Relaxed point defects in SnB2O5 (P21/c)

Each is one defect in a periodic cell, named by the atoms that it adds and removes. Nearby atoms may have rearranged, and its site needn't be the most stable one. Unless it was free, the lattice is the bulk crystal's, which may come from another functional.

O in place of one B atom (B31O81Sn16, charge +3), loosely relaxed in r2SCAN:
128
Lattice="8.7572 -6.9674 -0.0062 -8.7572 -6.9674 0.0062 0.0845 -6.9674 -8.895" pbc="T T T"
O 5.478 -11.126 -8.66
O -3.299 -11.153 -8.606
O 1.076 -11.184 -8.604
O 1.086 -18.037 -8.515
O 1.62 -15.394 -8.476
O -2.756 -15.463 -8.419
O 6.001 -15.431 -8.426
O 1.603 -8.461 -8.377
B 6.556 -12.004 -8.268
B -2.231 -12.059 -8.219
B 2.128 -12.082 -8.195
B -6.618 -12.007 -8.224
O -2.865 -13.216 -7.569
O 5.935 -13.169 -7.585
Sn 0.014 -16.473 -7.503
O -7.215 -13.146 -7.469
B 2.128 -14.551 -7.406
B -2.266 -14.533 -7.421
O -0.834 -14.489 -7.351
B 6.502 -14.503 -7.421
O 1.515 -13.235 -7.433
Sn 0.117 -9.656 -7.383
Sn -4.217 -9.573 -7.397
Sn 4.478 -9.631 -7.398
B 2.114 -7.536 -7.376
O -5.216 -14.504 -7.32
O 3.549 -14.499 -7.305
O -5.524 -11.539 -7.307
O -0.827 -7.555 -7.347
O -1.251 -18.43 -7.245
O -1.292 -11.55 -7.187
O 3.102 -11.537 -7.203
O 1.443 -15.269 -6.215
O -2.933 -15.034 -6.171
O -2.936 -8.003 -6.163
Sn 4.493 -12.989 -6.061
O 5.399 -10.987 -6.063
O 1.426 -8.039 -6.128
Sn -4.29 -13.165 -6.022
Sn -0.019 -13.028 -5.975
O -3.427 -11 -6.043
B -1.997 -11.013 -5.951
O 0.988 -11.007 -6.021
B 2.42 -11.037 -5.951
B 6.837 -11.033 -5.996
Sn -0.007 -6.352 -5.905
O -1.297 -16.686 -5.786
O -7.85 -11.162 -5.818
O -6.556 -11.02 -5.751
O -1.392 -9.706 -5.837
O 3.025 -9.717 -5.795
O -5.25 -9.213 -5.306
B 2.186 -15.554 -5.066
B -1.983 -15.52 -5.138
B -2.029 -8.573 -5.129
B 2.383 -8.569 -5.112
O 2.919 -12.009 -4.969
O 7.27 -12.025 -5.009
O -5.892 -11.935 -4.861
O -1.517 -11.932 -4.93
O 3.469 -14.783 -4.769
O -0.955 -14.592 -4.767
O -0.969 -7.707 -4.677
O 3.409 -7.625 -4.727
O 1.082 -13.315 -4.268
O -3.37 -13.214 -4.205
O -3.369 -6.292 -4.198
O 1.027 -6.307 -4.138
O -2.84 -8.949 -3.979
O 5.974 -8.903 -3.966
O -7.257 -8.95 -3.913
O 1.591 -8.951 -3.945
B 2.104 -12.396 -3.817
B -2.315 -12.322 -3.773
B -2.299 -5.38 -3.798
B 1.98 -5.383 -3.657
O 5.833 -11.175 -3.163
O -2.943 -11.187 -3.068
O 1.468 -11.244 -3.135
O 1.383 -4.211 -3.065
B -2.339 -9.873 -2.964
B 2.073 -9.921 -2.969
B 6.443 -9.868 -2.973
Sn 4.44 -7.782 -2.959
Sn -0.015 -14.723 -2.939
B -6.732 -9.867 -2.869
O -0.906 -9.89 -2.885
O 3.497 -9.932 -2.886
O 7.865 -9.869 -2.875
Sn 0.056 -7.84 -2.885
O 3.021 -12.99 -2.819
O -1.359 -12.881 -2.783
O -5.313 -9.892 -2.815
Sn -4.269 -7.799 -2.806
O -1.351 -5.872 -2.768
O 3.016 -5.843 -2.743
O 1.394 -9.452 -1.699
O 5.758 -9.397 -1.708
O -3.038 -9.326 -1.725
O 1.361 -2.398 -1.657
O 0.911 -13.376 -1.605
O 0.92 -6.435 -1.57
O 5.298 -6.406 -1.6
O -3.451 -6.344 -1.562
B -2.029 -13.346 -1.522
Sn -4.425 -11.294 -1.503
Sn 0.009 -11.268 -1.532
Sn 4.393 -11.241 -1.542
B -6.416 -6.408 -1.532
B 2.342 -6.411 -1.49
B -2.014 -6.348 -1.524
Sn -0.046 -4.279 -1.493
O -1.44 -7.678 -1.369
O 2.957 -7.73 -1.432
O 7.329 -7.7 -1.358
O -5.787 -7.697 -1.284
B 2.347 -8.865 -0.706
B 6.709 -8.855 -0.695
B -2.076 -8.835 -0.718
B -6.44 -8.853 -0.64
O -5.981 -5.376 -0.572
O -1.511 -12.394 -0.536
O 2.834 -5.513 -0.458
O -1.529 -5.431 -0.499
O -1.02 -9.748 -0.36
O 3.403 -9.738 -0.262
O -1.015 -2.801 -0.258
O -5.406 -9.778 -0.244

O in place of one B atom (B31O81Sn16, charge -1, atomic moments summing to 1.8 μB), loosely relaxed in r2SCAN:
128
Lattice="8.7572 -6.9674 -0.0062 -8.7572 -6.9674 0.0062 0.0845 -6.9674 -8.895" pbc="T T T"
O 1.088 -18.092 -8.653
O -3.258 -11.149 -8.651
O 5.474 -11.14 -8.657
O 1.103 -11.107 -8.645
O 5.98 -15.49 -8.386
O -2.776 -15.431 -8.444
O 1.641 -15.422 -8.395
O 1.616 -8.454 -8.408
B -2.239 -12.067 -8.217
B -6.576 -12.012 -8.206
B 2.136 -12.022 -8.219
B 6.536 -12.04 -8.244
O 1.466 -13.162 -7.571
O 5.916 -13.198 -7.565
Sn -0.009 -16.458 -7.545
O -7.238 -13.159 -7.497
O -2.892 -13.196 -7.515
B -2.317 -14.512 -7.392
B 2.123 -14.456 -7.379
B 6.471 -14.541 -7.398
Sn -4.369 -9.755 -7.356
Sn 0.101 -9.651 -7.406
Sn 4.485 -9.618 -7.379
B 2.117 -7.526 -7.395
O -5.222 -14.489 -7.3
O -0.865 -14.49 -7.346
O 3.539 -14.401 -7.331
O -5.524 -11.573 -7.315
O -0.841 -7.574 -7.323
O -1.269 -18.454 -7.242
O -1.273 -11.552 -7.2
O 3.083 -11.508 -7.207
O 1.338 -17.469 -6.319
O -2.945 -15.085 -6.177
O 1.465 -14.915 -6.13
O 5.379 -11.019 -6.057
O -2.933 -8.008 -6.124
O 1.43 -8.05 -6.142
Sn 0.046 -13.115 -5.96
Sn 4.446 -13.116 -5.97
Sn -4.491 -12.944 -5.984
B 6.819 -11.053 -5.992
O -3.369 -11.015 -6.023
B -1.953 -11.041 -5.957
O 0.982 -10.998 -6.036
B 2.412 -11.028 -5.963
Sn 0.046 -6.333 -5.903
O -1.314 -16.709 -5.786
O -1.36 -9.718 -5.822
O 3.021 -9.715 -5.808
O -5.569 -9.558 -5.705
O -7.971 -11.271 -5.445
B -1.994 -15.551 -5.147
B 2.414 -15.48 -5.131
B -2.01 -8.583 -5.127
B 2.394 -8.576 -5.114
O 2.891 -11.963 -4.954
O 7.249 -12.031 -4.992
O -1.464 -11.961 -4.934
O -5.836 -12.01 -4.842
O -0.948 -14.628 -4.749
O 3.418 -14.543 -4.666
O -0.951 -7.707 -4.664
O 3.425 -7.68 -4.716
O -3.327 -13.252 -4.235
O 1.037 -13.229 -4.171
O -3.321 -6.286 -4.154
O 1.064 -6.349 -4.092
O -2.814 -8.971 -3.98
O 1.577 -8.969 -3.97
O -7.174 -8.944 -3.969
O 5.972 -8.924 -3.966
B -2.292 -12.363 -3.793
B 2.101 -12.341 -3.782
B -2.281 -5.368 -3.781
B 2.146 -5.411 -3.762
O -2.922 -11.212 -3.084
O 1.465 -11.19 -3.084
O 5.835 -11.177 -3.13
B -2.323 -9.892 -2.965
B 6.441 -9.865 -2.957
Sn 4.446 -7.751 -2.966
O 1.493 -4.245 -3.022
Sn 0.064 -14.776 -2.944
B -6.69 -9.873 -2.946
O -0.894 -9.918 -2.877
B 2.07 -9.874 -2.946
O 3.492 -9.895 -2.869
O 7.873 -9.891 -2.885
Sn -4.303 -7.793 -2.914
Sn 0.104 -7.816 -2.88
O -1.338 -12.895 -2.772
O 3.049 -12.859 -2.774
O -5.264 -9.878 -2.85
O -1.317 -5.851 -2.75
O 3.077 -5.909 -2.695
O -3.026 -9.351 -1.735
O 5.759 -9.381 -1.709
O -7.379 -9.34 -1.701
O 1.377 -9.344 -1.704
O 0.933 -13.392 -1.606
O -3.433 -6.388 -1.585
O 5.325 -6.424 -1.594
B -2.01 -13.375 -1.515
Sn -4.41 -11.276 -1.52
Sn -0.001 -11.314 -1.54
Sn 4.366 -11.263 -1.527
B -6.393 -6.383 -1.53
B -2.005 -6.364 -1.519
O 0.949 -6.421 -1.531
B 2.38 -6.396 -1.467
Sn -0.002 -4.307 -1.526
O -1.422 -7.696 -1.394
O -5.773 -7.691 -1.349
O 2.992 -7.707 -1.334
O 7.35 -7.719 -1.345
B 6.692 -8.871 -0.672
B -6.424 -8.836 -0.676
B -2.089 -8.834 -0.731
B 2.348 -8.842 -0.676
O -1.52 -12.42 -0.52
O -1.509 -5.473 -0.483
O -5.934 -5.433 -0.547
O 2.859 -5.445 -0.472
O -1.046 -9.758 -0.364
O 3.374 -9.763 -0.289
O -5.383 -9.749 -0.262
O -1.008 -2.813 -0.28

O in place of one B atom (B31O81Sn16, charge -3), loosely relaxed in r2SCAN:
128
Lattice="8.7572 -6.9674 -0.0062 -8.7572 -6.9674 0.0062 0.0845 -6.9674 -8.895" pbc="T T T"
O 1.128 -18.114 -8.674
O -3.226 -11.151 -8.663
O 5.442 -11.151 -8.683
O 1.088 -11.087 -8.673
O -2.76 -15.452 -8.431
O 1.675 -15.403 -8.39
O 1.624 -8.473 -8.422
O 5.993 -15.504 -8.35
B -2.224 -12.081 -8.215
B -6.54 -12.041 -8.204
B 2.113 -11.997 -8.226
B 6.518 -12.03 -8.245
O 5.924 -13.202 -7.588
O 1.431 -13.135 -7.595
Sn 0.032 -16.532 -7.474
O -7.196 -13.189 -7.54
O -2.879 -13.208 -7.524
B -2.311 -14.525 -7.374
B 6.49 -14.53 -7.383
B 2.14 -14.413 -7.383
O 3.543 -14.277 -7.354
O -5.453 -11.648 -7.359
Sn 0.086 -9.643 -7.413
Sn 4.462 -9.628 -7.396
B 2.137 -7.541 -7.414
O -1.354 -18.396 -7.256
O -5.203 -14.533 -7.313
O -0.862 -14.519 -7.321
Sn -4.389 -9.844 -7.345
O -0.816 -7.579 -7.316
O -1.261 -11.561 -7.198
O 3.036 -11.452 -7.23
O 1.227 -17.506 -6.243
O -2.963 -15.069 -6.16
O 1.519 -14.859 -6.128
O 5.304 -11.038 -6.067
O 1.448 -8.051 -6.148
O -2.886 -7.943 -6.087
Sn 0.058 -13.159 -5.959
Sn -4.503 -12.938 -5.974
O -3.342 -11.061 -6.011
B -1.936 -11.059 -5.951
B 6.759 -11.062 -5.975
O 0.967 -10.971 -6.035
B 2.395 -11.011 -5.973
Sn 4.461 -13.139 -5.932
Sn 0.101 -6.315 -5.885
O -1.369 -9.718 -5.822
O 3.024 -9.712 -5.79
O -5.462 -9.496 -5.772
O -1.413 -16.73 -5.723
O -8.267 -11.358 -5.425
B 2.504 -15.494 -5.184
B -2.025 -15.567 -5.13
B -1.991 -8.569 -5.114
B 2.402 -8.579 -5.11
O 7.107 -12.085 -5.006
O 2.866 -11.959 -4.97
O -1.436 -11.973 -4.927
O -5.839 -12.026 -4.85
O -0.952 -14.653 -4.736
O 3.432 -7.687 -4.705
O 3.404 -14.491 -4.626
O -0.916 -7.717 -4.644
O -3.313 -13.254 -4.226
O 1.021 -13.219 -4.157
O -3.362 -6.295 -4.077
O -7.136 -8.957 -4.002
O -2.793 -8.972 -3.97
O 1.582 -8.987 -3.976
O 1.111 -6.403 -4.039
O 5.942 -8.908 -3.931
B -2.275 -12.374 -3.791
B 2.097 -12.338 -3.788
B -2.317 -5.37 -3.765
B 2.162 -5.417 -3.784
O -2.907 -11.215 -3.086
O 1.464 -11.185 -3.077
O 5.815 -11.168 -3.098
Sn 0.088 -14.801 -2.959
B -6.679 -9.88 -2.987
B -2.305 -9.897 -2.956
Sn 4.449 -7.732 -2.958
O 1.507 -4.25 -3.024
O -5.25 -9.884 -2.864
O -0.879 -9.929 -2.868
B 2.077 -9.875 -2.945
O 3.494 -9.897 -2.862
B 6.424 -9.853 -2.933
O 7.858 -9.893 -2.878
Sn -4.301 -7.809 -2.917
Sn 0.132 -7.82 -2.861
O -1.33 -12.905 -2.767
O 3.046 -12.839 -2.781
O 3.103 -5.893 -2.672
O -1.322 -5.837 -2.742
O -3.003 -9.361 -1.725
O 5.753 -9.368 -1.686
O -7.38 -9.331 -1.73
O 1.387 -9.327 -1.703
O 0.94 -13.409 -1.613
O -3.425 -6.408 -1.557
O 5.339 -6.424 -1.584
B -1.994 -13.376 -1.509
Sn -4.416 -11.291 -1.544
Sn 0.014 -11.318 -1.519
Sn 4.364 -11.275 -1.516
B -6.388 -6.38 -1.549
B -1.999 -6.371 -1.509
O 0.958 -6.411 -1.508
B 2.388 -6.383 -1.454
Sn -0.004 -4.319 -1.547
O -5.772 -7.695 -1.37
O -1.407 -7.701 -1.393
O 3.006 -7.697 -1.33
O 7.359 -7.717 -1.326
B 6.69 -8.867 -0.652
B -6.426 -8.842 -0.699
B -2.06 -8.847 -0.714
B 2.361 -8.829 -0.66
O -5.913 -5.449 -0.573
O -1.517 -12.406 -0.52
O -1.488 -5.49 -0.473
O 2.852 -5.43 -0.465
O 3.385 -9.765 -0.295
O -5.381 -9.747 -0.299
O -1.005 -9.748 -0.347
O -1.009 -2.814 -0.285

O in place of one B atom (B31O81Sn16, charge +2, atomic moments summing to 0.9 μB), loosely relaxed in r2SCAN:
128
Lattice="8.7572 -6.9674 -0.0062 -8.7572 -6.9674 0.0062 0.0845 -6.9674 -8.895" pbc="T T T"
O 5.473 -11.123 -8.661
O 1.08 -11.188 -8.605
O -3.248 -11.133 -8.644
O 1.112 -18.04 -8.497
O 1.623 -15.401 -8.478
O 6.001 -15.453 -8.408
O -2.754 -15.448 -8.427
O 1.602 -8.468 -8.378
B 6.546 -12.006 -8.274
B -2.222 -12.05 -8.23
B 2.131 -12.087 -8.194
B -6.563 -12.003 -8.193
O -2.864 -13.2 -7.562
O 5.92 -13.178 -7.609
Sn 0.031 -16.509 -7.463
O -7.193 -13.152 -7.475
B 2.131 -14.561 -7.41
B -2.273 -14.522 -7.414
B 6.499 -14.507 -7.416
O 1.516 -13.242 -7.432
Sn -4.229 -9.646 -7.416
Sn 0.118 -9.647 -7.384
Sn 4.482 -9.611 -7.39
B 2.114 -7.537 -7.383
O -5.216 -14.517 -7.324
O -0.836 -14.495 -7.345
O 3.55 -14.515 -7.308
O -5.462 -11.564 -7.308
O -0.828 -7.54 -7.344
O -1.271 -18.441 -7.248
O -1.281 -11.54 -7.19
O 3.101 -11.54 -7.205
O 1.448 -15.28 -6.214
O -2.949 -15.033 -6.178
Sn -4.356 -13.076 -6.062
Sn 4.497 -13.014 -6.064
O 5.38 -10.999 -6.067
O -2.926 -7.981 -6.148
O 1.421 -8.043 -6.133
Sn -0.028 -13.036 -5.985
O -3.403 -10.983 -6.036
B -1.979 -11.002 -5.951
O 0.991 -11.009 -6.025
B 2.423 -11.043 -5.955
B 6.816 -11.04 -5.997
Sn 0.013 -6.325 -5.912
O -1.33 -16.691 -5.792
O -7.962 -11.177 -5.775
O -1.377 -9.694 -5.833
O 3.024 -9.72 -5.795
O -6.65 -10.962 -5.655
O -5.24 -9.214 -5.304
B -2.003 -15.52 -5.151
B 2.196 -15.574 -5.067
B -2.019 -8.557 -5.126
B 2.379 -8.569 -5.118
O 2.919 -12.018 -4.975
O 7.244 -12.033 -5.011
O -5.937 -11.924 -4.852
O -1.506 -11.926 -4.933
O 3.478 -14.785 -4.771
O -0.962 -14.601 -4.776
O -0.957 -7.693 -4.678
O 3.395 -7.617 -4.739
O 1.074 -13.317 -4.275
O -3.389 -13.196 -4.245
O -3.38 -6.29 -4.181
O 1.027 -6.309 -4.12
O -2.823 -8.942 -3.969
O 5.962 -8.898 -3.972
O 1.589 -8.959 -3.95
O -7.252 -8.946 -3.906
B 2.103 -12.404 -3.823
B -2.324 -12.325 -3.791
B -2.306 -5.377 -3.794
B 1.991 -5.378 -3.657
O 5.832 -11.17 -3.154
O 1.472 -11.251 -3.137
O -2.943 -11.188 -3.076
B -2.328 -9.878 -2.959
B 2.077 -9.928 -2.975
B 6.436 -9.857 -2.971
Sn 4.436 -7.765 -2.984
O 1.391 -4.212 -3.037
Sn -0.027 -14.721 -2.943
B -6.732 -9.864 -2.863
O -0.897 -9.903 -2.872
O 3.498 -9.937 -2.892
O 7.862 -9.86 -2.881
Sn 0.069 -7.837 -2.892
O 3.016 -13.009 -2.83
O -1.377 -12.902 -2.801
O -5.31 -9.884 -2.81
Sn -4.267 -7.8 -2.803
O -1.349 -5.867 -2.768
O 3.022 -5.845 -2.734
O 1.395 -9.457 -1.703
O 5.758 -9.38 -1.713
O -3.026 -9.337 -1.719
O 1.361 -2.39 -1.655
O 0.908 -13.374 -1.608
O -3.44 -6.352 -1.556
O 0.926 -6.44 -1.565
O 5.295 -6.405 -1.609
B -2.032 -13.345 -1.532
Sn -4.425 -11.293 -1.508
Sn 0.031 -11.261 -1.507
Sn 4.397 -11.239 -1.535
B -6.416 -6.402 -1.534
B -2.002 -6.354 -1.523
B 2.348 -6.415 -1.489
Sn -0.048 -4.277 -1.494
O -1.429 -7.687 -1.381
O 2.959 -7.734 -1.439
O -5.786 -7.694 -1.276
O 7.33 -7.693 -1.343
B 2.349 -8.867 -0.711
B 6.706 -8.854 -0.689
B -2.062 -8.835 -0.712
O -1.518 -12.381 -0.551
B -6.44 -8.852 -0.638
O -5.974 -5.372 -0.591
O -1.501 -5.453 -0.492
O 2.84 -5.52 -0.453
O -1.006 -9.745 -0.337
O 3.401 -9.743 -0.28
O -1.002 -2.795 -0.266
O -5.404 -9.778 -0.243

O in place of one B atom (B31O81Sn16, charge -2, atomic moments summing to 0.9 μB), loosely relaxed in r2SCAN:
128
Lattice="8.7572 -6.9674 -0.0062 -8.7572 -6.9674 0.0062 0.0845 -6.9674 -8.895" pbc="T T T"
O 1.124 -18.093 -8.652
O -3.222 -11.13 -8.666
O 1.1 -11.094 -8.656
O 5.463 -11.138 -8.667
O 5.995 -15.492 -8.366
O -2.772 -15.429 -8.439
O 1.651 -15.406 -8.398
O 1.617 -8.461 -8.416
B -2.229 -12.063 -8.219
B -6.533 -12.024 -8.2
B 2.129 -12.008 -8.223
B 6.531 -12.03 -8.242
O 5.918 -13.197 -7.576
O 1.454 -13.145 -7.583
Sn 0.012 -16.448 -7.491
O -7.206 -13.168 -7.506
O -2.888 -13.187 -7.52
B -2.321 -14.504 -7.386
B 6.485 -14.532 -7.387
B 2.125 -14.433 -7.385
O -5.432 -11.636 -7.374
Sn 0.096 -9.64 -7.405
Sn 4.475 -9.614 -7.385
B 2.13 -7.535 -7.403
O -5.212 -14.518 -7.305
O -0.869 -14.486 -7.335
O 3.537 -14.359 -7.339
Sn -4.388 -9.799 -7.344
O -0.824 -7.563 -7.309
O -1.302 -18.428 -7.249
O -1.266 -11.544 -7.198
O 3.067 -11.486 -7.216
O 1.258 -17.588 -6.345
O -2.958 -15.066 -6.172
O 1.464 -14.886 -6.136
O 5.345 -11.022 -6.064
O 1.441 -8.053 -6.142
O -2.912 -7.979 -6.104
Sn 0.046 -13.117 -5.963
Sn 4.452 -13.129 -5.961
Sn -4.502 -12.929 -5.982
B 6.79 -11.053 -5.991
O -3.355 -11.011 -6.009
B -1.945 -11.035 -5.951
O 0.977 -10.99 -6.037
B 2.407 -11.024 -5.968
Sn 0.093 -6.329 -5.871
O -1.367 -16.705 -5.775
O -1.354 -9.71 -5.814
O 3.024 -9.719 -5.798
O -5.628 -9.581 -5.786
O -8.199 -11.287 -5.442
B 2.43 -15.498 -5.166
B -2.014 -15.548 -5.145
B -1.997 -8.57 -5.116
B 2.4 -8.585 -5.107
O 7.181 -12.053 -5.002
O 2.879 -11.97 -4.963
O -5.857 -12.031 -4.86
O -1.455 -11.959 -4.931
O -0.956 -14.633 -4.749
O 3.424 -14.557 -4.68
O 3.428 -7.69 -4.705
O -0.934 -7.704 -4.647
O -3.322 -13.248 -4.231
O 1.024 -13.225 -4.172
O -3.347 -6.285 -4.124
O -2.799 -8.966 -3.968
O 1.579 -8.99 -3.972
O -7.169 -8.947 -3.989
O 5.957 -8.915 -3.956
O 1.094 -6.388 -4.05
B -2.287 -12.363 -3.792
B 2.097 -12.349 -3.788
B -2.301 -5.365 -3.775
B 2.165 -5.419 -3.774
O -2.916 -11.209 -3.083
O 1.47 -11.199 -3.072
O 5.825 -11.169 -3.116
Sn 0.063 -14.78 -2.955
B -6.688 -9.876 -2.97
B -2.313 -9.892 -2.954
Sn 4.451 -7.735 -2.964
O 1.493 -4.245 -3.038
O -5.26 -9.876 -2.863
O -0.885 -9.924 -2.861
B 2.077 -9.883 -2.945
O 3.495 -9.905 -2.861
B 6.433 -9.855 -2.949
O 7.866 -9.885 -2.886
Sn -4.31 -7.794 -2.924
Sn 0.119 -7.822 -2.868
O -1.337 -12.899 -2.772
O 3.041 -12.882 -2.796
O 3.095 -5.892 -2.679
O -1.322 -5.839 -2.749
O -3.012 -9.357 -1.723
O 5.758 -9.364 -1.702
O -7.378 -9.339 -1.718
O 1.384 -9.339 -1.703
O 0.932 -13.405 -1.611
O -3.43 -6.393 -1.576
O 5.333 -6.42 -1.587
B -2.002 -13.369 -1.513
Sn -4.41 -11.277 -1.529
Sn 0.012 -11.308 -1.515
Sn 4.373 -11.264 -1.513
B -6.395 -6.388 -1.549
B -2.002 -6.363 -1.517
O 0.955 -6.411 -1.516
B 2.386 -6.384 -1.461
Sn -0.001 -4.311 -1.537
O -5.771 -7.696 -1.352
O -1.415 -7.695 -1.396
O 2.995 -7.701 -1.339
O 7.356 -7.712 -1.334
B 6.694 -8.863 -0.662
B -6.426 -8.84 -0.688
B -2.073 -8.835 -0.717
B 2.355 -8.834 -0.671
O -5.935 -5.431 -0.587
O -1.516 -12.406 -0.521
O -1.495 -5.481 -0.479
O 2.861 -5.437 -0.466
O -5.385 -9.751 -0.279
O 3.382 -9.756 -0.289
O -1.018 -9.74 -0.338
O -1.001 -2.806 -0.286

O in place of one Sn atom (B32O81Sn15, charge +2), loosely relaxed in r2SCAN:
128
Lattice="8.7572 -6.9674 -0.0062 -8.7572 -6.9674 0.0062 0.0845 -6.9674 -8.895" pbc="T T T"
O 1.092 -18.134 -8.658
O 5.445 -11.214 -8.662
O -3.29 -11.131 -8.651
O 1.086 -11.131 -8.676
B 2.476 -18.289 -8.554
O 5.93 -15.455 -8.482
O 1.535 -15.357 -8.469
O -2.752 -15.493 -8.435
O 1.622 -8.422 -8.379
B -2.247 -12.071 -8.247
B 6.544 -12.069 -8.221
B 2.115 -12.044 -8.221
O -2.906 -13.216 -7.601
O 1.471 -13.176 -7.542
O 5.965 -13.229 -7.513
O -0.843 -7.744 -7.477
Sn 0.023 -16.568 -7.426
B 6.498 -14.58 -7.447
B -2.307 -14.523 -7.431
B 2.092 -14.497 -7.408
O 3.526 -14.495 -7.364
Sn 4.56 -9.762 -7.405
Sn 0.05 -9.675 -7.377
O -1.35 -18.36 -7.259
O -0.873 -14.513 -7.341
O -5.318 -14.284 -7.332
Sn -4.237 -9.604 -7.319
B 2.2 -7.817 -7.285
O -1.297 -11.576 -7.209
O -5.741 -11.532 -7.209
O 3.084 -11.526 -7.221
O -3.007 -15.014 -6.185
O 1.448 -15.003 -6.169
O -2.956 -8.124 -6.191
O -0.474 -6.233 -6.17
O 0.975 -17.746 -6.066
O 0.996 -10.973 -6.053
O 1.489 -8.062 -6.128
O 0.65 -5.91 -6.107
Sn 0.02 -13.15 -5.979
Sn -4.357 -13.11 -5.952
Sn 4.436 -13.122 -5.989
O -3.423 -11.09 -6.032
B -1.985 -11.099 -5.956
O 5.361 -11.065 -6.025
B -6.398 -10.989 -5.983
B 2.425 -11.019 -5.974
B 6.813 -11.034 -5.954
O -1.397 -16.647 -5.826
O -1.4 -9.788 -5.797
O -5.694 -9.724 -5.756
O 3.087 -9.705 -5.83
B -2.02 -15.519 -5.159
B 2.394 -15.508 -5.15
B -2.019 -8.628 -5.144
B 2.424 -8.585 -5.105
O -6.016 -12.035 -4.952
O 2.892 -11.955 -4.96
O -1.493 -12.014 -4.948
O 7.319 -11.84 -4.897
O 3.452 -14.604 -4.774
O -0.977 -14.612 -4.74
O -0.979 -7.756 -4.713
O 3.41 -7.649 -4.648
O -3.321 -13.29 -4.186
O 1.035 -13.234 -4.2
O -3.262 -6.292 -4.227
O -2.832 -8.981 -3.972
O 1.606 -9.044 -3.999
O 5.95 -8.953 -4.006
O -7.157 -8.878 -3.953
B -2.288 -12.379 -3.779
B 2.106 -12.357 -3.801
B -2.207 -5.38 -3.822
B 2.218 -5.266 -3.643
O 1.197 -6.405 -3.426
O -2.965 -11.234 -3.12
O 1.488 -11.225 -3.053
O 5.888 -11.193 -3.13
O 1.511 -4.155 -3.058
Sn 0.073 -14.717 -2.96
B -2.365 -9.933 -2.975
B 6.467 -9.865 -3.007
Sn -0.048 -8.144 -3.014
Sn -4.317 -7.752 -2.976
O -0.924 -10.028 -2.912
B 2.101 -9.922 -2.941
B -6.673 -9.776 -2.925
O -5.249 -9.799 -2.853
O 7.89 -9.84 -2.923
Sn 4.522 -7.836 -2.936
O 3.061 -12.921 -2.813
O 3.517 -9.922 -2.807
O -1.268 -5.879 -2.772
O -1.326 -12.866 -2.746
O 3.245 -5.743 -2.678
O 1.093 -6.374 -1.922
O 5.762 -9.381 -1.75
O -2.985 -9.41 -1.718
O -7.358 -9.276 -1.686
O 1.355 -9.338 -1.74
O 0.971 -13.352 -1.562
Sn 4.507 -11.347 -1.62
O 5.342 -6.467 -1.578
O -3.38 -6.424 -1.634
B -1.94 -6.392 -1.564
B -2.008 -13.394 -1.494
Sn -0.015 -11.387 -1.524
Sn -4.383 -11.213 -1.527
B 2.575 -6.382 -1.506
B -6.357 -6.343 -1.508
Sn -0.059 -4.189 -1.541
O -1.356 -7.737 -1.402
O 7.374 -7.732 -1.379
O 3.034 -7.741 -1.349
O -5.732 -7.631 -1.273
B -2.037 -8.893 -0.715
B 6.699 -8.866 -0.718
B -6.393 -8.779 -0.661
B 2.248 -8.831 -0.682
O -5.815 -5.28 -0.611
O -1.51 -12.46 -0.483
O -1.5 -5.466 -0.521
O 2.844 -5.483 -0.46
O -0.989 -9.795 -0.345
O -1.04 -2.825 -0.294
O -5.38 -9.73 -0.244
O 3.141 -9.918 -0.125
